Relaxed surfaces of YCuOSe (P4/nmm)

Miller indices refer to the conventional cell with roughly a = 3.8 Å, c = 8.6 Å. A slab's termination, or an adsorbate's site, needn't be the most stable one. Unless it was free, the lattice is the bulk crystal's, which may come from another functional.

A (001) slab (8 Cu, 8 O, 8 Se and 8 Y atoms), relaxed in r2SCAN+rVV10:
32
Lattice="5.4567 0 0 0 5.4567 0 0 0 32.637" pbc="T T F"
Cu 2.728 1.364 8.536
Cu 2.728 4.093 8.536
Se 0.988 0 8.829
Se 4.469 2.728 8.829
Y 4.118 0 10.883
Y 1.339 2.728 10.883
O 0 1.364 12.004
O 2.728 1.364 11.962
O 0 4.093 12.004
O 2.728 4.093 11.962
Y 1.378 0 13.099
Y 4.079 2.728 13.099
Se 4.088 0 14.739
Se 1.369 2.728 14.739
Cu 0 1.364 16.317
Cu 2.728 1.364 16.32
Cu 0 4.093 16.317
Cu 2.728 4.093 16.32
Se 1.36 0 17.898
Se 4.097 2.728 17.898
Y 4.106 0 19.538
Y 1.351 2.728 19.538
O 2.728 1.364 20.633
O 2.728 4.093 20.633
O 0 1.364 20.675
O 0 4.093 20.675
Y 1.389 0 21.754
Y 4.067 2.728 21.754
Se 3.716 0 23.808
Se 1.741 2.728 23.808
Cu 0 1.364 24.101
Cu 0 4.093 24.101

A (102) slab (8 Cu, 8 O, 8 Se and 8 Y atoms), relaxed in r2SCAN+rVV10:
32
Lattice="3.8585 0 0 0 11.6058 0 0 0 25.3868" pbc="T T F"
O 0.965 1.271 7.656
Se 0.965 4.566 7.864
Cu 0.965 6.94 8.262
Y 2.894 2.114 8.373
Se 2.894 8.371 8.506
Y 0.965 10.839 8.506
Cu 2.894 5.458 9.068
O 2.894 0.057 9.164
Cu 0.965 4.48 10.393
O 0.965 10.41 10.632
Se 0.965 2.088 10.945
Y 0.965 8.258 11.223
Y 2.894 11.223 11.396
Se 2.894 5.755 11.514
Cu 2.894 3.315 11.954
O 2.894 9.08 11.987
Cu 0.965 1.937 13.432
O 0.965 7.778 13.4
Se 0.965 11.104 13.873
Y 0.965 5.635 13.99
Y 2.894 8.6 14.164
Se 2.894 3.165 14.442
O 2.894 6.449 14.755
Cu 2.894 0.772 14.994
O 0.965 5.196 16.223
Cu 0.965 11.4 16.319
Y 2.894 6.019 16.881
Se 0.965 8.487 16.881
Y 0.965 3.139 17.014
Cu 2.894 9.918 17.125
Se 2.894 0.687 17.522
O 2.894 3.981 17.73

A (102) slab (12 Cu, 12 O, 12 Se and 12 Y atoms), relaxed in r2SCAN+rVV10 with the first 16 atoms held:
48
Lattice="3.8585 0 0 0 11.6058 0 0 0 31.1507" pbc="T T F"
Cu 0.965 1.985 13.414
O 0.965 7.788 13.414
Se 0.965 11.128 13.804
Y 0.965 5.67 14.112
Y 2.894 8.622 14.157
Se 2.894 3.165 14.465
Cu 2.894 0.702 14.855
O 2.894 6.505 14.855
O 0.965 5.222 16.296
Cu 0.965 11.025 16.296
Se 0.965 8.562 16.686
Y 0.965 3.105 16.994
Y 2.894 6.057 17.039
Se 2.894 0.599 17.346
O 2.894 3.939 17.737
Cu 2.894 9.742 17.737
O 0.965 1.27 7.637
Se 0.965 4.562 7.889
Cu 0.965 6.932 8.269
Y 2.894 2.113 8.355
Se 2.894 8.358 8.499
Y 0.965 10.826 8.472
O 2.894 0.045 9.128
Cu 2.894 5.464 9.106
Cu 0.965 4.5 10.425
O 0.965 10.389 10.595
Se 0.965 2.082 10.93
Y 0.965 8.239 11.225
Y 2.894 11.213 11.345
Se 2.894 5.749 11.562
Cu 2.894 3.313 11.96
O 2.894 9.079 11.979
O 0.965 2.648 19.172
Cu 0.965 8.414 19.191
Se 0.965 5.978 19.589
Y 0.965 0.514 19.806
Y 2.894 3.488 19.926
Se 2.894 9.645 20.22
O 2.894 1.338 20.556
Cu 2.894 7.227 20.726
O 0.965 0.076 22.023
Cu 0.965 6.263 22.045
Y 2.894 0.901 22.678
Se 0.965 3.369 22.652
Y 0.965 9.614 22.796
Cu 2.894 4.795 22.882
Se 2.894 7.165 23.262
O 2.894 10.457 23.514
